Relaxed structures from a DFT study of these cases:
- tetrakis(dimethylamido)molybdenum adsorbed on a full inhibitor layer of acetic acid (bound by AcOH + NH2* → C2H3O2* + NH3; 4.3 per nm²) on amorphous Si3N4 with 4.3 NH2 and 4.3 NH per nm²
- the reaction N-H* + Mo(NMe2)4 → N-Mo(NMe2)3* + HNMe2 (Mo(NMe2)4 = tetrakis(dimethylamido)molybdenum) at a full inhibitor layer of acetic acid (bound by AcOH + NH2* → C2H3O2* + NH3; 4.3 per nm²) on amorphous Si3N4 with 4.3 NH2 and 4.3 NH per nm²
- the reaction [C2H3O2]* + Mo(NMe2)4 → NMe2* + [C2H3O2]Mo(NMe2)3 (Mo(NMe2)4 = tetrakis(dimethylamido)molybdenum) at a full inhibitor layer of acetic acid (bound by AcOH + NH2* → C2H3O2* + NH3; 4.3 per nm²) on amorphous Si3N4 with 4.3 NH2 and 4.3 NH per nm²
- tetrakis(dimethylamido)molybdenum adsorbed on a full inhibitor layer of acetic acid (bound by AcOH + NH2* → C2H3O2* + NH3; 4.3 per nm²), less one molecule per cell, on amorphous Si3N4 with 4.3 NH2 and 4.3 NH per nm²
- the reaction N-H* + Mo(NMe2)4 → N-Mo(NMe2)3* + HNMe2 (Mo(NMe2)4 = tetrakis(dimethylamido)molybdenum) at a full inhibitor layer of acetic acid (bound by AcOH + NH2* → C2H3O2* + NH3; 4.3 per nm²), less one molecule per cell, on amorphous Si3N4 with 4.3 NH2 and 4.3 NH per nm²
- the reaction [C2H3O2]* + Mo(NMe2)4 → NMe2* + [C2H3O2]Mo(NMe2)3 (Mo(NMe2)4 = tetrakis(dimethylamido)molybdenum) at a full inhibitor layer of acetic acid (bound by AcOH + NH2* → C2H3O2* + NH3; 4.3 per nm²), less one molecule per cell, on amorphous Si3N4 with 4.3 NH2 and 4.3 NH per nm²

They can include metastable forms and reference structures, such as a clean host or a free molecule. Learned potentials proposed many of the starting structures, and made any amorphous part.

A slab (C16H50MoN44O10Si31), relaxed in r2SCAN+rVV10 with the first 39 atoms held:
152
Lattice="10.7284 0 0 0.5929 10.8538 0 0 0 30" pbc="T T F"
H 2.188 4.547 6
H 5.754 2.33 6.18
H 10.494 4.261 6.169
H 3.997 7.335 6.398
H 6.981 8.052 6.417
H 3.483 2.948 6.589
H 6.258 10.457 6.727
H 5.228 4.859 6.786
Si 1.007 4.577 6.898
H 1.956 8.568 7.009
H 10.335 1.802 7.178
N 3.734 6.919 7.282
Si 5.192 1.868 7.478
N 3.711 2.662 7.536
N 8.811 6.255 7.483
H 2.967 10.382 7.474
N 5.474 0.144 7.553
H 8.732 0.884 7.606
H 11.187 8.916 7.608
N 0.959 6.191 7.706
Si 7.428 7.49 7.714
N 8.138 0.096 7.828
Si 4.791 5.75 7.882
Si 2.231 7.385 7.867
N 10.335 8.554 8.019
N 1.193 3.546 8.275
Si 10.277 6.88 8.401
N 3.258 10.443 8.433
Si 10.619 2.415 8.501
N 6.178 6.616 8.522
Si 6.697 0.455 8.707
N 6.376 2.136 8.839
Si 2.889 3.427 8.774
Si 9.291 9.658 8.783
Si 8.696 4.95 8.914
N 7.897 8.588 8.904
N 9.094 3.269 8.985
N 3.942 4.813 9.137
N 2.371 7.853 9.543
Si 2.264 0.8 9.611
N 0.543 1.146 9.575
Si 3.471 9.26 9.635
Si 7.493 3.038 9.836
N 9.797 5.975 9.788
N 7.271 4.747 9.887
N 3.088 2.27 9.997
N 4.972 8.64 9.991
Si 6.619 8.932 10.009
Si 6.411 6.205 10.216
N 7.111 10.53 10.342
N 9.66 10.517 10.302
Si 3.927 5.085 10.828
N 3.41 10.566 10.798
Si 10.543 0.235 10.905
Si 1.98 7.085 11.129
N 6.974 7.632 11.121
N 4.991 6.293 11.21
N 2.311 5.338 11.319
Si 10.035 5.754 11.448
N 7.773 2.483 11.474
Si 8.449 10.269 11.487
Si 3.671 2.453 11.616
N 4.668 3.793 11.634
Si 4.743 7.952 11.631
N 0.981 9.66 11.629
N 10.491 4.089 11.758
N 0.401 7.037 11.792
N 3.062 8.021 12.145
N 4.743 1.244 12.183
Si 9.432 2.754 12.249
Si 4.35 10.695 12.246
N 10.474 1.351 12.286
Si 1.407 4.223 12.328
N 9.016 8.814 12.323
Si 6.45 1.68 12.48
H 5.084 4.1 12.51
N 8.684 5.997 12.465
Si 7.952 7.506 12.497
Si 10.69 8.555 12.519
N 2.218 2.703 12.557
N 5.208 9.275 12.676
N 7.274 0.24 12.851
Si 2.136 9.363 12.907
H 6.128 9.453 13.055
Si 1.28 1.39 13.206
H 8.473 5.307 13.174
N 2.347 0.004 13.298
H 7.874 0.256 13.677
O 6.298 2.642 13.838
O 9.071 3.189 13.828
O 1.133 4.793 13.86
O 6.151 5.773 14.035
O 7.16 7.767 13.952
N 0.907 8.799 13.974
H 3.815 4.686 14.219
H 3.228 6.344 14.271
H 10.197 6.86 14.345
C 6.375 6.843 14.548
O 0.928 1.764 14.787
C 3.241 5.396 14.817
H 6.025 0.241 14.95
H 4.338 0.756 14.926
O 8.716 1.305 15.015
C 5.702 2.387 15.039
C 8.819 2.51 14.965
C 1.852 4.903 14.993
C 9.847 6.555 15.324
C 5.323 0.967 15.355
H 10.05 5.488 15.412
H 8.758 6.693 15.385
H 4.87 7.802 15.673
C 1.492 1.105 15.829
O 5.507 3.295 15.803
H 3.731 5.5 15.778
H 8.086 4.278 15.901
C 5.832 7.311 15.858
O 1.337 4.63 16.049
O 1.94 10.746 15.967
C 8.689 3.405 16.149
Mo 0.908 8.901 16.078
H 3.017 2.539 16.298
H 6.497 8.036 16.324
H 5.252 0.864 16.435
H 9.692 3.745 16.425
N 10.502 7.315 16.35
H 8.637 8.977 16.353
H 5.661 6.457 16.51
C 2.249 1.94 16.794
H 8.389 10.671 16.789
H 8.239 2.861 16.975
H 3.723 9.902 17.007
C 8.905 9.746 17.076
N 10.339 9.977 17.079
N 2.42 8.244 17.181
H 1.577 2.662 17.263
H 9.771 1.216 17.435
H 1.757 6.269 17.505
H 2.701 1.306 17.553
H 8.916 6.937 17.693
C 10.017 6.902 17.651
C 3.452 9.127 17.718
C 10.06 0.27 17.911
H 10.31 5.864 17.862
H 3.452 6.558 17.898
C 2.443 6.994 17.925
H 4.352 8.546 17.951
H 8.536 9.45 18.07
H 0.392 0.304 18.151
H 10.415 7.542 18.438
H 3.133 9.608 18.654
H 9.509 0.198 18.858
H 2.201 7.156 18.987

A slab (C18H57MoN45O10Si31), relaxed in r2SCAN+rVV10 with the first 39 atoms held:
162
Lattice="10.7284 0 0 0.5929 10.8538 0 0 0 30" pbc="T T F"
H 2.188 4.547 6
H 5.754 2.33 6.18
H 10.494 4.261 6.169
H 3.997 7.335 6.398
H 6.981 8.052 6.418
H 3.483 2.948 6.589
H 6.258 10.457 6.727
H 5.228 4.859 6.786
Si 1.007 4.577 6.898
H 1.956 8.568 7.009
H 10.335 1.802 7.178
N 3.734 6.919 7.282
Si 5.192 1.868 7.478
N 3.711 2.662 7.536
N 8.811 6.255 7.483
H 2.967 10.382 7.474
N 5.474 0.144 7.553
H 8.732 0.884 7.606
H 11.187 8.916 7.608
N 0.959 6.191 7.706
Si 7.428 7.49 7.714
N 8.138 0.096 7.828
Si 4.791 5.75 7.882
Si 2.231 7.385 7.867
N 10.335 8.554 8.019
N 1.193 3.546 8.275
Si 10.277 6.88 8.401
N 3.258 10.443 8.433
Si 10.619 2.415 8.501
N 6.178 6.616 8.522
Si 6.697 0.455 8.707
N 6.376 2.136 8.839
Si 2.889 3.427 8.774
Si 9.291 9.658 8.783
Si 8.696 4.95 8.914
N 7.897 8.588 8.904
N 9.094 3.269 8.985
N 3.942 4.813 9.137
N 2.371 7.853 9.543
Si 2.261 0.797 9.615
N 0.539 1.147 9.574
Si 3.479 9.263 9.636
Si 7.496 3.034 9.836
N 9.81 5.944 9.791
N 7.271 4.741 9.884
N 3.085 2.263 9.99
N 4.976 8.643 10.026
Si 6.634 8.919 10.033
Si 6.416 6.197 10.212
N 7.104 10.531 10.341
N 9.642 10.528 10.315
Si 3.921 5.096 10.825
N 3.416 10.564 10.805
Si 10.522 0.268 10.908
Si 1.95 7.073 11.103
N 7.044 7.585 11.072
N 5.003 6.293 11.23
N 2.283 5.339 11.258
N 7.781 2.479 11.469
Si 10.022 5.748 11.462
Si 8.422 10.33 11.511
Si 3.67 2.456 11.605
N 4.655 3.802 11.622
Si 4.686 7.94 11.634
N 0.956 9.68 11.614
N 11.092 7.058 11.75
N 10.498 4.118 11.909
N 3.022 7.992 12.143
N 4.75 1.262 12.179
N 10.482 1.357 12.293
Si 9.422 2.742 12.315
Si 1.455 4.243 12.342
Si 4.376 10.707 12.253
Si 10.631 8.574 12.44
N 8.949 8.859 12.363
Si 6.449 1.739 12.507
N 8.687 6.016 12.5
Si 7.92 7.512 12.498
N 2.225 2.71 12.55
H 4.915 4.113 12.555
N 5.275 9.275 12.6
Si 2.135 9.366 12.846
N 7.379 0.377 12.888
Si 1.29 1.409 13.238
H 8.561 5.377 13.269
N 2.95 10.826 13.306
H 5.49 9.136 13.578
O 6.233 2.822 13.775
H 7.911 10.737 13.766
O 8.885 2.965 13.86
O 1.415 4.996 13.86
O 6.941 7.524 13.872
N 0.858 8.804 13.87
O 3.615 5.362 14.105
C 2.48 5.463 14.523
H 0.912 8.164 14.646
H 10.031 5.072 14.736
N 0.902 1.823 14.856
C 5.693 2.396 14.939
H 10.069 0.418 15.011
H 2.711 2.892 14.99
C 7.443 7.589 15.122
O 5.475 1.225 15.16
C 8.999 3.223 15.168
O 8.629 7.629 15.348
H 5.373 4.467 15.377
C 0.193 0.773 15.589
C 2.048 2.306 15.626
C 9.543 4.553 15.552
C 2.128 6.079 15.842
H 1.444 10.769 15.791
C 5.446 3.514 15.892
H 8.711 5.156 15.928
H 1.095 6.42 15.872
H 5.605 6.854 15.921
H 2.639 1.476 16.04
O 8.55 2.438 15.983
H 2.818 6.892 16.063
H 5.856 8.585 16.117
C 6.355 7.612 16.152
H 1.71 2.943 16.443
H 10.229 4.416 16.389
H 10.552 1.166 16.536
H 4.535 3.317 16.456
H 9.176 10.154 16.476
H 7.327 0.557 16.613
H 6.278 3.517 16.606
H 2.233 5.324 16.63
H 6.774 7.464 17.144
C 8.481 10.658 17.159
H 7.782 9.894 17.526
O 10.45 3.113 18.15
N 8.582 0.393 18.301
H 10.603 9.695 18.338
H 1.244 0.983 18.415
H 5.679 1.48 18.612
H 6.3 5.129 18.553
Mo 8.696 2.271 18.667
H 4.852 3.048 18.688
C 0.942 3.096 18.651
N 6.957 3.133 18.697
O 1.644 4.094 18.665
H 8.01 4.932 18.952
C 9.906 10.204 19.016
C 5.715 2.476 19.054
C 7.01 4.517 19.127
C 1.43 1.761 19.158
H 2.49 1.808 19.395
H 9.22 9.439 19.406
H 10.47 10.624 19.845
H 0.863 1.492 20.053
H 5.605 2.387 20.145
H 6.768 4.632 20.194
N 9.029 2.195 20.567
H 10.048 4.042 20.581
H 7.915 0.465 20.991
C 9.668 3.295 21.279
C 8.471 1.241 21.514
H 10.517 2.933 21.878
H 8.974 3.787 21.974
H 9.26 0.765 22.115
H 7.79 1.739 22.218

A slab (C10H36N42O8Si31), relaxed in r2SCAN+rVV10 with the first 39 atoms held:
127
Lattice="10.7284 0 0 0.5929 10.8538 0 0 0 30" pbc="T T F"
H 2.188 4.547 6
H 5.754 2.33 6.18
H 10.494 4.261 6.169
H 3.997 7.335 6.398
H 6.981 8.052 6.417
H 3.483 2.948 6.589
H 6.258 10.457 6.727
H 5.228 4.859 6.786
Si 1.007 4.577 6.898
H 1.956 8.568 7.009
H 10.335 1.802 7.178
N 3.734 6.919 7.282
Si 5.192 1.868 7.478
N 3.711 2.662 7.536
N 8.811 6.255 7.483
H 2.967 10.382 7.474
N 5.474 0.144 7.553
H 8.732 0.884 7.606
H 11.187 8.916 7.608
N 0.959 6.191 7.706
Si 7.428 7.49 7.714
N 8.138 0.096 7.828
Si 4.791 5.75 7.882
Si 2.231 7.385 7.867
N 10.335 8.554 8.019
N 1.193 3.546 8.275
Si 10.277 6.88 8.401
N 3.258 10.443 8.433
Si 10.619 2.415 8.501
N 6.178 6.616 8.522
Si 6.697 0.455 8.707
N 6.376 2.136 8.839
Si 2.889 3.427 8.774
Si 9.291 9.658 8.783
Si 8.696 4.95 8.914
N 7.897 8.588 8.904
N 9.094 3.269 8.985
N 3.942 4.813 9.137
N 2.371 7.853 9.543
Si 2.258 0.796 9.616
N 0.538 1.155 9.577
Si 3.472 9.263 9.638
N 9.814 5.947 9.785
Si 7.486 3.035 9.851
N 7.279 4.753 9.906
N 3.074 2.269 9.997
N 4.97 8.633 9.987
Si 6.615 8.935 10.005
Si 6.401 6.206 10.211
N 7.107 10.533 10.334
N 9.651 10.535 10.299
Si 3.927 5.078 10.828
N 3.401 10.563 10.805
Si 10.519 0.284 10.91
Si 1.986 7.076 11.107
N 6.961 7.631 11.112
N 4.998 6.281 11.229
N 2.296 5.336 11.259
N 7.746 2.487 11.495
Si 10.052 5.763 11.454
Si 8.44 10.316 11.483
Si 3.649 2.444 11.62
Si 4.753 7.949 11.634
N 0.959 9.702 11.625
N 4.644 3.789 11.658
N 0.392 7.065 11.741
N 10.518 4.133 11.89
N 3.059 8.015 12.134
N 4.736 1.241 12.156
N 10.435 1.375 12.292
Si 9.419 2.786 12.318
N 8.976 8.835 12.303
Si 4.337 10.706 12.272
Si 1.467 4.244 12.353
Si 10.653 8.574 12.426
Si 6.425 1.694 12.525
N 8.733 6.052 12.511
Si 7.928 7.525 12.493
N 2.208 2.694 12.585
H 4.816 4.115 12.609
N 5.209 9.283 12.666
N 7.347 0.311 12.867
H 8.236 5.259 12.888
Si 2.141 9.365 12.855
H 6.141 9.511 12.979
Si 1.24 1.399 13.264
N 2.921 10.839 13.311
O 8.83 3.208 13.817
O 1.492 5.055 13.834
O 6.954 7.496 13.846
H 7.986 10.695 13.765
O 6.168 2.592 13.938
N 0.862 8.786 13.874
O 3.706 5.062 14.22
C 2.569 5.334 14.558
H 0.94 8.09 14.599
H 9.653 0.695 14.746
H 7.027 4.707 14.743
N 0.744 1.741 14.844
C 9.106 4.047 14.856
O 5.384 0.758 14.985
C 5.594 1.949 14.985
C 6.98 8.245 14.976
O 7.866 9.025 15.219
H 2.558 2.695 15.268
O 10.185 4.167 15.357
C 7.91 4.8 15.368
H 4.991 8.667 15.43
C 10.378 1.036 15.484
H 8.206 5.842 15.473
H 5.423 6.982 15.738
C 1.751 2.178 15.79
H 4.999 3.842 15.813
H 2.646 7.042 15.811
C 5.774 8.01 15.824
C 2.247 6.025 15.851
H 10.732 0.154 16.034
H 1.178 6.036 16.045
C 5.281 2.844 16.143
H 9.872 1.701 16.194
H 2.191 1.332 16.338
H 7.686 4.432 16.37
H 1.306 2.874 16.509
H 4.493 2.385 16.735
H 2.767 5.513 16.662
H 6.172 2.915 16.769
H 5.98 8.291 16.853

A slab (C16H56MoN46O8Si31), relaxed in r2SCAN+rVV10 with the first 39 atoms held:
158
Lattice="10.7284 0 0 0.5929 10.8538 0 0 0 30" pbc="T T F"
H 2.188 4.547 6
H 5.754 2.33 6.18
H 10.494 4.261 6.169
H 3.997 7.335 6.398
H 6.981 8.052 6.418
H 3.483 2.948 6.589
H 6.258 10.457 6.727
H 5.228 4.859 6.786
Si 1.007 4.577 6.898
H 1.956 8.568 7.009
H 10.335 1.802 7.178
N 3.734 6.919 7.282
Si 5.192 1.868 7.478
N 3.711 2.662 7.536
N 8.811 6.255 7.483
H 2.967 10.382 7.474
N 5.474 0.144 7.553
H 8.732 0.884 7.606
H 11.187 8.916 7.608
N 0.959 6.191 7.706
Si 7.428 7.49 7.714
N 8.138 0.096 7.828
Si 4.791 5.75 7.882
Si 2.231 7.385 7.867
N 10.335 8.554 8.019
N 1.193 3.546 8.275
Si 10.277 6.88 8.401
N 3.258 10.443 8.433
Si 10.619 2.415 8.501
N 6.178 6.616 8.522
Si 6.697 0.455 8.707
N 6.376 2.136 8.839
Si 2.889 3.427 8.774
Si 9.291 9.658 8.783
Si 8.696 4.95 8.914
N 7.897 8.588 8.904
N 9.094 3.269 8.985
N 3.942 4.813 9.137
N 2.371 7.853 9.543
Si 2.259 0.796 9.617
N 0.538 1.145 9.574
Si 3.478 9.263 9.64
Si 7.492 3.032 9.835
N 9.8 5.961 9.778
N 7.271 4.74 9.885
N 3.09 2.261 9.988
N 4.977 8.648 10.032
Si 6.637 8.92 10.035
Si 6.422 6.199 10.214
N 7.109 10.53 10.344
N 9.649 10.515 10.317
Si 3.936 5.088 10.829
N 3.402 10.562 10.817
Si 10.521 0.27 10.914
Si 1.967 7.068 11.105
N 7.036 7.591 11.085
N 5.009 6.29 11.234
N 2.309 5.34 11.283
Si 10.032 5.745 11.437
N 7.758 2.458 11.46
Si 8.433 10.313 11.511
Si 3.666 2.451 11.607
N 4.66 3.794 11.64
Si 4.705 7.941 11.64
N 0.946 9.687 11.645
N 11.107 7.051 11.732
N 10.524 4.099 11.767
N 3.034 7.994 12.143
N 4.736 1.253 12.188
N 10.471 1.368 12.289
Si 9.413 2.79 12.292
Si 1.434 4.224 12.301
Si 4.357 10.705 12.271
Si 10.634 8.549 12.439
N 8.954 8.841 12.375
Si 6.441 1.709 12.486
N 2.219 2.699 12.541
N 8.712 5.997 12.483
Si 7.933 7.48 12.505
H 4.909 4.1 12.578
N 5.263 9.282 12.62
N 7.395 0.368 12.891
Si 2.132 9.349 12.857
Si 1.277 1.409 13.213
H 8.609 5.296 13.217
N 2.914 10.834 13.331
H 5.52 9.142 13.588
H 7.811 10.673 13.721
O 6.254 2.721 13.828
N 9.005 3.362 13.853
O 1.232 4.88 13.852
O 6.939 7.491 13.864
N 0.873 8.737 13.881
H 8.268 2.961 14.407
H 9.787 3.646 14.428
O 3.399 5.127 14.379
H 0.974 8.008 14.573
O 0.949 1.954 14.736
C 2.23 5.14 14.705
H 9.219 0.926 14.978
C 5.797 2.204 15
C 7.385 7.215 15.114
O 5.618 1.018 15.157
H 10.914 10.439 15.183
O 8.554 7.062 15.368
C 9.963 0.505 15.661
H 5.446 6.535 15.698
C 0.348 1.464 15.845
H 4.63 3.785 15.752
C 5.553 3.264 16.019
H 6.353 4.004 15.995
C 1.727 5.409 16.089
H 0.806 5.994 16.067
C 6.256 7.151 16.095
H 5.856 8.16 16.237
H 1.482 4.442 16.546
H 9.514 0.274 16.625
H 8.29 2.589 16.593
H 2.491 5.899 16.688
O 0.759 1.897 16.923
H 9.754 3.562 16.922
H 1.494 9.394 16.854
H 5.465 2.821 17.007
H 6.609 6.77 17.049
H 2.646 10.734 17.046
C 8.865 3.122 17.374
C 2.076 9.979 17.583
H 8.224 3.949 17.717
H 3.214 3.495 17.851
H 3.135 1.734 18.005
H 2.79 9.285 18.05
H 7.401 1.187 18.311
N 9.211 2.26 18.479
C 3.09 2.667 18.567
H 10.573 8.974 18.599
N 1.238 10.571 18.609
Mo 0.29 1.607 19.01
C 7.99 1.733 19.066
H 3.953 2.701 19.252
N 1.853 2.769 19.295
C 11.23 9.516 19.296
H 1.82 4.886 19.395
H 7.338 2.532 19.457
H 1.19 8.776 19.73
H 8.211 1.046 19.882
C 1.758 4 20.048
H 10.618 9.928 20.097
H 0.811 4.051 20.587
H 2.573 4.08 20.783
N 10.619 1.447 20.921
H 9.118 2.912 21.039
H 1.432 0.063 21.239
C 9.698 2.263 21.692
C 0.772 0.714 21.812
H 9.004 1.645 22.281
H 1.397 1.401 22.402
H 10.243 2.895 22.408
H 0.204 0.099 22.525

A slab (C16H56MoN46O8Si31), relaxed in r2SCAN+rVV10 with the first 39 atoms held:
158
Lattice="10.7284 0 0 0.5929 10.8538 0 0 0 30" pbc="T T F"
H 2.188 4.547 6
H 5.754 2.33 6.18
H 10.494 4.261 6.169
H 3.997 7.335 6.398
H 6.981 8.052 6.417
H 3.483 2.948 6.589
H 6.258 10.457 6.727
H 5.228 4.859 6.786
Si 1.007 4.577 6.898
H 1.956 8.568 7.009
H 10.335 1.802 7.178
N 3.734 6.919 7.282
Si 5.192 1.868 7.478
N 3.711 2.662 7.536
N 8.811 6.255 7.483
H 2.967 10.382 7.474
N 5.474 0.144 7.553
H 8.732 0.884 7.606
H 11.187 8.916 7.608
N 0.959 6.191 7.706
Si 7.428 7.49 7.714
N 8.138 0.096 7.828
Si 4.791 5.75 7.882
Si 2.231 7.385 7.867
N 10.335 8.554 8.019
N 1.193 3.546 8.275
Si 10.277 6.88 8.401
N 3.258 10.443 8.433
Si 10.619 2.415 8.501
N 6.178 6.616 8.522
Si 6.697 0.455 8.707
N 6.376 2.136 8.839
Si 2.889 3.427 8.774
Si 9.291 9.658 8.783
Si 8.696 4.95 8.914
N 7.897 8.588 8.904
N 9.094 3.269 8.985
N 3.942 4.813 9.137
N 2.371 7.853 9.543
Si 2.267 0.8 9.617
N 0.547 1.14 9.56
Si 3.481 9.263 9.636
Si 7.491 3.031 9.836
N 9.792 5.971 9.782
N 7.273 4.741 9.894
N 3.08 2.276 10.007
N 4.982 8.649 10.02
Si 6.639 8.922 10.035
Si 6.419 6.199 10.213
N 7.116 10.531 10.342
N 9.66 10.517 10.305
Si 3.934 5.087 10.828
N 3.421 10.564 10.809
Si 10.535 0.263 10.898
Si 1.974 7.077 11.11
N 7.019 7.592 11.1
N 4.998 6.296 11.219
N 2.319 5.343 11.321
Si 10.037 5.752 11.442
N 7.753 2.45 11.458
Si 8.449 10.306 11.499
Si 3.67 2.46 11.628
N 4.667 3.8 11.641
Si 4.72 7.949 11.628
N 0.969 9.681 11.623
N 10.516 4.092 11.731
N 0.39 7.054 11.735
N 3.047 8.003 12.147
N 4.745 1.257 12.186
N 10.481 1.372 12.257
Si 9.416 2.782 12.276
Si 1.409 4.225 12.314
N 8.972 8.831 12.337
Si 4.37 10.706 12.264
Si 10.651 8.559 12.439
Si 6.455 1.681 12.487
H 5.08 4.11 12.517
N 8.747 6.02 12.524
Si 7.943 7.488 12.509
N 2.224 2.714 12.586
N 5.274 9.283 12.617
N 7.406 0.341 12.88
Si 2.137 9.365 12.867
Si 1.259 1.393 13.207
H 8.518 5.252 13.157
N 2.934 10.851 13.311
H 5.636 9.196 13.558
H 7.887 10.661 13.732
N 9.02 3.346 13.843
O 1.107 4.876 13.834
O 6.292 2.644 13.865
H 3.544 6.22 13.87
N 0.867 8.791 13.881
O 7.148 7.648 13.989
O 6.231 5.604 14.13
H 3.66 4.516 14.301
H 8.386 2.817 14.419
H 9.826 3.635 14.386
C 3.292 5.485 14.64
O 0.755 1.722 14.743
C 6.574 6.63 14.668
H 0.935 8.18 14.684
C 1.809 5.474 14.81
C 5.909 2.075 15.031
O 5.584 0.913 15.12
H 3.229 2.386 15.221
H 9.237 9.251 15.207
H 9.077 0.848 15.354
H 3.768 5.772 15.573
H 2.983 9.915 15.638
O 1.228 5.973 15.743
H 3.543 8.241 15.74
C 1.449 1.426 15.885
H 5.292 3.877 15.968
C 2.676 2.22 16.147
C 6.437 6.928 16.126
C 5.965 3.043 16.17
H 6.967 3.471 16.237
H 5.992 7.911 16.279
C 3.362 9.163 16.322
C 9.093 9.264 16.299
C 8.889 0.745 16.435
H 8.017 9.418 16.482
H 7.813 0.893 16.611
H 2.415 3.204 16.562
H 5.845 6.163 16.62
H 7.436 6.961 16.568
O 0.995 0.595 16.663
H 9.377 8.28 16.677
H 4.348 9.506 16.686
H 9.429 1.541 16.949
H 3.306 1.695 16.862
N 9.874 10.302 16.929
H 5.702 2.545 17.098
N 2.439 8.905 17.405
H 3.005 6.879 17.713
H 0.658 6.875 17.88
Mo 0.835 9.976 17.92
C 2.985 7.848 18.24
H 0.544 2.201 18.361
H 9.702 6.773 18.409
H 4.021 8.087 18.526
C 10.707 7.126 18.689
N 10.691 8.557 18.945
H 2.409 7.726 19.155
C 0.922 1.784 19.291
H 8.624 8.702 19.345
N 0.636 0.366 19.385
H 2.002 1.996 19.354
H 10.994 6.56 19.589
C 9.593 8.89 19.834
H 0.442 2.319 20.121
H 9.631 9.943 20.11
H 9.621 8.28 20.748
C 1.593 10.724 20.704
H 1.373 9.661 20.791
H 2.071 0.017 20.904
H 0.448 0.407 21.489

A slab (C16H56MoN46O8Si31), relaxed in r2SCAN+rVV10 with the first 39 atoms held:
158
Lattice="10.7284 0 0 0.5929 10.8538 0 0 0 30" pbc="T T F"
H 2.188 4.547 6
H 5.754 2.33 6.18
H 10.494 4.261 6.169
H 3.997 7.335 6.398
H 6.981 8.052 6.418
H 3.483 2.948 6.589
H 6.258 10.457 6.727
H 5.228 4.859 6.786
Si 1.007 4.577 6.898
H 1.956 8.568 7.009
H 10.335 1.802 7.178
N 3.734 6.919 7.282
Si 5.192 1.868 7.478
N 3.711 2.662 7.536
N 8.811 6.255 7.483
H 2.967 10.382 7.474
N 5.474 0.144 7.553
H 8.732 0.884 7.606
H 11.187 8.916 7.608
N 0.959 6.191 7.706
Si 7.428 7.49 7.714
N 8.138 0.096 7.828
Si 4.791 5.75 7.882
Si 2.231 7.385 7.867
N 10.335 8.554 8.019
N 1.193 3.546 8.275
Si 10.277 6.88 8.401
N 3.258 10.443 8.433
Si 10.619 2.415 8.501
N 6.178 6.616 8.522
Si 6.697 0.455 8.707
N 6.376 2.136 8.839
Si 2.889 3.427 8.774
Si 9.291 9.658 8.783
Si 8.696 4.95 8.914
N 7.897 8.588 8.904
N 9.094 3.269 8.985
N 3.942 4.813 9.137
N 2.371 7.853 9.543
Si 2.259 0.796 9.617
N 0.539 1.146 9.571
Si 3.477 9.262 9.637
Si 7.49 3.032 9.841
N 9.799 5.96 9.783
N 7.274 4.742 9.892
N 3.088 2.262 9.989
N 4.975 8.641 10.021
Si 6.633 8.92 10.031
Si 6.421 6.2 10.213
N 7.107 10.529 10.339
N 9.648 10.521 10.313
Si 3.938 5.087 10.831
N 3.405 10.56 10.814
Si 10.52 0.276 10.91
Si 1.969 7.066 11.103
N 7.039 7.59 11.08
N 5.012 6.29 11.242
N 2.309 5.339 11.277
Si 10.039 5.745 11.444
N 7.749 2.462 11.471
Si 8.431 10.312 11.502
Si 3.667 2.451 11.607
N 4.664 3.792 11.64
Si 4.701 7.944 11.634
N 0.95 9.691 11.629
N 11.111 7.053 11.73
N 10.528 4.103 11.788
N 3.033 7.997 12.141
N 4.738 1.252 12.179
N 10.47 1.372 12.285
Si 9.406 2.791 12.309
Si 1.441 4.226 12.309
Si 4.357 10.708 12.269
Si 10.64 8.555 12.428
N 8.958 8.841 12.365
Si 6.438 1.699 12.495
N 2.222 2.695 12.546
N 8.738 6.021 12.513
Si 7.933 7.487 12.501
H 4.895 4.1 12.583
N 5.257 9.285 12.608
Si 2.131 9.36 12.849
N 7.389 0.353 12.881
Si 1.27 1.409 13.217
H 8.521 5.317 13.214
N 2.915 10.842 13.326
H 5.638 9.186 13.538
H 7.826 10.667 13.721
O 6.232 2.663 13.873
N 8.998 3.266 13.885
O 1.292 4.874 13.871
O 6.994 7.599 13.887
N 0.871 8.759 13.87
O 3.497 5.058 14.239
H 8.072 3.258 14.276
H 9.651 3.81 14.429
H 9.605 0.32 14.522
H 0.981 8.048 14.577
O 0.919 1.926 14.749
C 2.359 5.039 14.668
C 6.636 6.675 14.812
O 7.124 5.575 14.874
C 5.755 2.082 15.008
O 5.578 0.888 15.094
H 4.626 7.209 15.153
H 9.531 7.032 15.357
C 9.815 0.565 15.561
C 10.678 1.772 15.687
H 4.842 3.853 15.717
C 5.565 7.199 15.714
H 9.913 8.667 15.934
H 5.784 8.221 16.024
H 2.818 9.533 15.997
H 10.954 10.58 16.009
H 8.89 0.723 16.114
C 5.509 3.074 16.092
C 1.986 5.159 16.105
C 9.454 7.719 16.216
H 6.447 3.574 16.346
H 1.202 5.907 16.256
H 1.554 4.203 16.424
H 8.38 7.894 16.39
H 2.292 7.897 16.455
O 10.615 2.566 16.593
H 5.449 6.546 16.576
H 2.861 5.402 16.704
C 2.637 8.857 16.847
H 5.089 2.573 16.96
H 9.646 5.132 16.991
H 3.604 8.692 17.346
N 10.098 7.162 17.392
H 1.724 0.552 17.531
C 9.48 5.897 17.763
N 1.651 9.414 17.76
H 8.392 5.999 17.889
C 2.136 10.665 18.323
H 9.263 0.206 18.355
H 9.905 5.525 18.697
Mo 11.048 8.306 18.656
H 8.189 10.556 18.721
H 1.571 5.587 18.836
H 3.086 10.53 18.861
H 0.808 0.228 19.012
C 9.208 10.645 19.127
N 9.725 9.368 19.588
H 3.006 6.131 19.736
C 1.911 6.019 19.777
H 8.573 0.514 19.955
N 1.241 7.283 20.02
H 7.848 8.664 20.298
H 1.691 5.299 20.578
C 8.886 8.802 20.634
H 9.279 7.833 20.948
C 1.656 7.869 21.286
H 2.745 8.014 21.335
H 1.173 8.837 21.429
H 8.859 9.461 21.513
H 1.376 7.22 22.128
